Relaxed structures: Fm-3m TiN(100) on Fm-3m Cs2ZrCl6(100)

13 cells of TiN(100) on 2 of Cs2ZrCl6(100), with [05-1] along [001]; the film is strained by −4.4% and −4.4% in the plane and +1.6% along its normal. The learned potential PET-MAD placed the film on the substrate, for up to three pairs of terminations. DFT then relaxed up to 6 Å on each side of the interface, with the rest of the substrate held and the rest of the film rigid, and the same atoms of each slab alone.

The interface (48 Cl, 16 Cs, 78 N, 78 Ti and 8 Zr atoms), relaxed in r2SCAN+rVV10:
228
Lattice="7.2954 7.2954 0 -7.2954 7.2954 0 0 0 48" pbc="T T F"
Cl 3.64 3.64 6.841
Cl 3.64 10.936 6.841
Cs -3.661 7.294 7.08
Cs 3.635 7.294 7.08
Zr -3.645 3.646 9.335
Zr -3.645 10.941 9.335
Cl -1.909 5.397 9.351
Cl 1.902 5.39 9.359
Cl 5.387 5.397 9.351
Cl -5.385 9.187 9.365
Cl -1.909 9.186 9.354
Cl 1.91 9.187 9.365
Cl 5.386 9.186 9.354
Cl 1.902 12.685 9.359
Cl -3.642 3.646 11.812
Cl -3.642 10.942 11.812
Cs 0.006 3.647 11.939
Cs 0.006 10.942 11.939
Cs -3.646 7.293 11.993
Cs 3.65 7.293 11.993
Cl -0.002 7.291 12.097
Cl -0.002 14.587 12.097
Zr 0 0 14.572
Cl -1.75 1.75 14.572
Cl 1.75 1.75 14.572
Cl -5.546 5.546 14.572
Cl -1.75 5.546 14.572
Cl 1.75 5.546 14.572
Cl 5.546 5.546 14.572
Zr 0 7.295 14.572
Cl -1.75 9.045 14.572
Cl 1.75 9.045 14.572
Cl 0 0 17.047
Cl 0 7.295 17.047
Cs 0 3.648 17.152
Cs -3.648 7.295 17.152
Cs 3.648 7.295 17.152
Cs 0 10.943 17.152
Cl -3.648 3.648 17.256
Cl 3.648 3.648 17.256
Cl -1.898 1.898 19.731
Cl 1.898 1.898 19.731
Zr -3.648 3.648 19.731
Zr 3.648 3.648 19.731
Cl -5.398 5.397 19.731
Cl -1.898 5.397 19.731
Cl 1.898 5.397 19.731
Cl 5.397 5.397 19.731
Cl -1.898 9.193 19.731
Cl 1.898 9.193 19.731
Cl -3.657 3.66 22.203
Cl -3.644 10.935 22.203
Cs -0.001 3.654 22.263
Cs 3.641 7.298 22.301
Cs -0.002 10.95 22.296
Cs -3.656 7.298 22.361
Cl -0.002 7.311 22.412
Cl 7.292 7.292 22.411
Cl -1.787 1.799 24.778
Cl 1.766 5.517 24.796
Cl 5.514 5.559 24.842
Cl 1.716 1.755 24.885
Cl -1.738 5.56 24.876
Zr 0.041 7.278 24.878
Zr 7.232 7.334 24.877
Cl -1.737 9 24.931
Cl 1.757 9.052 24.854
Cl -5.584 5.609 24.953
Cs -0.023 3.658 27.057
Cs -0.031 10.952 27.058
Cl 0.175 7.218 27.388
Cl 7.07 7.403 27.383
N 0.24 2.308 30.226
N -3.127 4.544 30.241
N -0.326 5.1 30.228
N 2.485 5.666 30.237
N -3.691 7.352 30.237
N 4.725 9.039 30.235
N -4.254 10.161 30.24
N -1.443 10.718 30.208
N 1.358 11.282 30.208
N 5.291 6.226 30.254
N -6.489 6.786 30.306
N -0.892 7.919 30.301
N 1.918 8.479 30.253
Ti 0.795 6.794 30.415
Ti 3.605 7.352 30.445
Ti 6.415 7.91 30.419
Ti -1.453 3.421 30.482
Ti 1.367 3.988 30.482
Ti 4.167 4.548 30.456
Ti -4.809 5.67 30.458
Ti -2.009 6.232 30.454
Ti -5.372 8.473 30.455
Ti -2.572 9.035 30.459
Ti 0.237 9.59 30.486
Ti 3.043 10.157 30.456
Ti -0.323 12.41 30.484
N 4.165 4.548 32.449
N -2.007 6.229 32.45
N 0.799 6.791 32.438
N 3.605 7.352 32.443
N 6.411 7.914 32.439
N 3.044 10.157 32.45
Ti 0.236 2.299 32.507
N -1.446 3.424 32.463
N 1.36 3.986 32.463
Ti -3.129 4.546 32.517
Ti -0.321 5.111 32.507
N -4.812 5.669 32.452
Ti 2.481 5.674 32.507
Ti 5.288 6.233 32.507
Ti -6.497 6.794 32.514
Ti -3.69 7.352 32.513
Ti -0.884 7.91 32.513
N -5.374 8.476 32.451
Ti 1.921 8.472 32.507
N -2.568 9.036 32.452
Ti 4.729 9.031 32.507
N 0.237 9.596 32.467
Ti -4.251 10.159 32.517
Ti -1.447 10.72 32.513
Ti 1.362 11.281 32.513
N -0.323 12.404 32.466
Ti -1.446 3.424 34.556
Ti 1.361 3.986 34.556
Ti 4.166 4.547 34.555
Ti -4.813 5.67 34.558
Ti -2.007 6.229 34.555
Ti 0.799 6.791 34.553
Ti 3.605 7.352 34.55
Ti 6.411 7.913 34.553
Ti -5.374 8.475 34.556
Ti -2.568 9.035 34.557
Ti 0.237 9.596 34.558
Ti 3.043 10.158 34.555
Ti -0.323 12.404 34.558
N 0.238 2.302 34.652
N -3.129 4.546 34.654
N -0.323 5.107 34.652
N 2.483 5.669 34.651
N 5.289 6.231 34.652
N -6.497 6.792 34.658
N -3.69 7.352 34.653
N -0.884 7.913 34.657
N 1.921 8.474 34.652
N 4.726 9.035 34.651
N -4.252 10.159 34.654
N -1.446 10.719 34.653
N 1.36 11.281 34.653
N -1.445 3.424 36.748
N 1.361 3.985 36.748
N 4.167 4.546 36.748
N -4.812 5.668 36.748
N -2.006 6.23 36.748
N 0.8 6.791 36.748
N 3.606 7.352 36.748
N 6.412 7.913 36.748
N -5.373 8.474 36.748
N -2.567 9.035 36.748
N 0.239 9.597 36.748
N 3.045 10.158 36.748
N -0.322 12.403 36.748
Ti 0.238 2.302 36.778
Ti -3.129 4.547 36.778
Ti -0.323 5.108 36.778
Ti 2.483 5.67 36.778
Ti 5.289 6.231 36.778
Ti -6.496 6.792 36.778
Ti -3.69 7.353 36.778
Ti -0.884 7.914 36.778
Ti 1.921 8.475 36.778
Ti 4.727 9.037 36.778
Ti -4.252 10.159 36.778
Ti -1.446 10.72 36.778
Ti 1.36 11.281 36.778
N 0.237 2.301 38.907
Ti -1.449 3.423 38.888
Ti 1.357 3.984 38.888
N -3.131 4.545 38.907
Ti 4.163 4.545 38.888
N -0.325 5.107 38.907
Ti -4.816 5.668 38.888
N 2.481 5.668 38.907
Ti -2.01 6.229 38.888
N 5.287 6.229 38.907
N -6.498 6.79 38.907
Ti 0.796 6.79 38.888
N -3.692 7.351 38.907
Ti 3.602 7.351 38.888
N -0.886 7.912 38.907
Ti 6.408 7.913 38.888
Ti -5.377 8.474 38.888
N 1.92 8.474 38.907
Ti -2.571 9.035 38.888
N 4.726 9.035 38.907
Ti 0.235 9.596 38.888
N -4.253 10.157 38.907
Ti 3.041 10.157 38.888
N -1.447 10.718 38.907
N 1.359 11.28 38.907
Ti -0.326 12.402 38.888
Ti 0.237 2.301 40.93
Ti -3.13 4.545 40.93
Ti -0.324 5.107 40.93
Ti 2.482 5.668 40.93
Ti 5.288 6.229 40.93
Ti -6.497 6.79 40.93
Ti -3.691 7.351 40.93
Ti -0.885 7.913 40.93
Ti 1.921 8.474 40.93
Ti 4.727 9.035 40.93
Ti -4.252 10.157 40.93
Ti -1.446 10.718 40.93
Ti 1.36 11.28 40.93
N -1.446 3.425 41.164
N 1.36 3.986 41.164
N 4.166 4.547 41.164
N -4.813 5.669 41.164
N -2.007 6.231 41.164
N 0.799 6.792 41.164
N 3.605 7.353 41.164
N 6.411 7.914 41.164
N -5.374 8.475 41.164
N -2.568 9.037 41.164
N 0.238 9.598 41.164
N 3.044 10.159 41.164
N -0.323 12.404 41.164

The strained slab of Fm-3m TiN(100) alone (78 N and 78 Ti atoms), relaxed in r2SCAN+rVV10:
156
Lattice="7.2954 7.2954 0 -7.2954 7.2954 0 0 0 24" pbc="T T F"
N 0.239 2.303 6.55
N -3.128 4.547 6.55
N -0.322 5.109 6.55
N 2.484 5.67 6.55
N 5.29 6.231 6.55
N -6.495 6.792 6.55
N -3.689 7.353 6.55
N -0.883 7.914 6.55
N 1.923 8.476 6.55
N 4.729 9.037 6.55
N -4.25 10.159 6.55
N -1.444 10.72 6.55
N 1.362 11.282 6.55
Ti -1.444 3.425 6.772
Ti 1.362 3.986 6.772
Ti 4.168 4.547 6.772
Ti -4.811 5.67 6.772
Ti -2.005 6.231 6.772
Ti 0.801 6.792 6.772
Ti 3.607 7.353 6.772
Ti 6.412 7.915 6.772
Ti -5.372 8.476 6.772
Ti -2.567 9.037 6.772
Ti 0.239 9.598 6.772
Ti 3.045 10.159 6.772
Ti -0.322 12.404 6.772
Ti 0.239 2.303 8.826
N -1.444 3.425 8.764
N 1.362 3.986 8.764
Ti -3.128 4.547 8.826
N 4.168 4.547 8.764
Ti -0.322 5.109 8.826
N -4.811 5.67 8.764
Ti 2.484 5.67 8.826
N -2.005 6.231 8.764
Ti 5.29 6.231 8.826
Ti -6.495 6.792 8.826
N 0.801 6.792 8.764
Ti -3.689 7.353 8.826
N 3.607 7.353 8.764
Ti -0.883 7.914 8.826
N 6.412 7.915 8.764
N -5.372 8.476 8.764
Ti 1.923 8.476 8.826
N -2.567 9.037 8.764
Ti 4.729 9.037 8.826
N 0.239 9.598 8.764
Ti -4.25 10.159 8.826
N 3.045 10.159 8.764
Ti -1.444 10.72 8.826
Ti 1.362 11.282 8.826
N -0.322 12.404 8.764
Ti -1.444 3.425 10.866
Ti 1.362 3.986 10.866
Ti 4.168 4.547 10.866
Ti -4.811 5.67 10.866
Ti -2.005 6.231 10.866
Ti 0.801 6.792 10.866
Ti 3.606 7.353 10.866
Ti 6.412 7.914 10.866
Ti -5.373 8.475 10.866
Ti -2.567 9.037 10.866
Ti 0.239 9.598 10.866
Ti 3.045 10.159 10.866
Ti -0.322 12.404 10.866
N 0.239 2.302 10.966
N -3.128 4.547 10.966
N -0.322 5.108 10.966
N 2.484 5.67 10.966
N 5.29 6.231 10.966
N -6.495 6.792 10.966
N -3.689 7.353 10.966
N -0.883 7.914 10.966
N 1.923 8.476 10.966
N 4.729 9.037 10.966
N -4.25 10.159 10.966
N -1.444 10.72 10.966
N 1.362 11.281 10.966
Ti 0.239 2.303 13.091
N -1.443 3.424 13.061
N 1.363 3.985 13.061
Ti -3.128 4.548 13.091
N 4.169 4.547 13.061
Ti -0.322 5.109 13.091
N -4.81 5.669 13.061
Ti 2.484 5.67 13.091
N -2.005 6.23 13.061
Ti 5.29 6.231 13.091
Ti -6.495 6.793 13.091
N 0.801 6.791 13.061
Ti -3.689 7.354 13.091
N 3.607 7.353 13.061
Ti -0.883 7.915 13.091
N 6.413 7.914 13.061
N -5.372 8.475 13.061
Ti 1.923 8.476 13.091
N -2.566 9.036 13.061
Ti 4.729 9.037 13.091
N 0.24 9.597 13.061
Ti -4.25 10.16 13.091
N 3.046 10.159 13.061
Ti -1.444 10.721 13.091
Ti 1.362 11.282 13.091
N -0.321 12.403 13.061
N 0.238 2.301 15.221
Ti -1.447 3.424 15.201
Ti 1.359 3.985 15.201
N -3.129 4.546 15.221
Ti 4.165 4.546 15.201
N -0.323 5.107 15.221
Ti -4.814 5.669 15.201
N 2.483 5.668 15.221
Ti -2.008 6.23 15.201
N 5.289 6.23 15.221
N -6.496 6.791 15.221
Ti 0.798 6.791 15.201
N -3.69 7.352 15.221
Ti 3.603 7.352 15.201
N -0.884 7.913 15.221
Ti 6.409 7.913 15.201
Ti -5.376 8.474 15.201
N 1.921 8.474 15.221
Ti -2.57 9.036 15.201
N 4.727 9.036 15.221
Ti 0.236 9.597 15.201
N -4.252 10.158 15.221
Ti 3.042 10.158 15.201
N -1.446 10.719 15.221
N 1.36 11.28 15.221
Ti -0.325 12.403 15.201
Ti 0.239 2.301 17.244
Ti -3.128 4.546 17.244
Ti -0.322 5.107 17.244
Ti 2.484 5.668 17.244
Ti 5.289 6.23 17.244
Ti -6.495 6.791 17.244
Ti -3.69 7.352 17.244
Ti -0.884 7.913 17.244
Ti 1.922 8.474 17.244
Ti 4.728 9.036 17.244
Ti -4.251 10.158 17.244
Ti -1.445 10.719 17.244
Ti 1.361 11.28 17.244
N -1.444 3.425 17.478
N 1.362 3.987 17.478
N 4.167 4.548 17.478
N -4.811 5.67 17.478
N -2.006 6.231 17.478
N 0.8 6.792 17.478
N 3.606 7.354 17.478
N 6.412 7.915 17.478
N -5.373 8.476 17.478
N -2.567 9.037 17.478
N 0.239 9.598 17.478
N 3.045 10.16 17.478
N -0.322 12.404 17.478
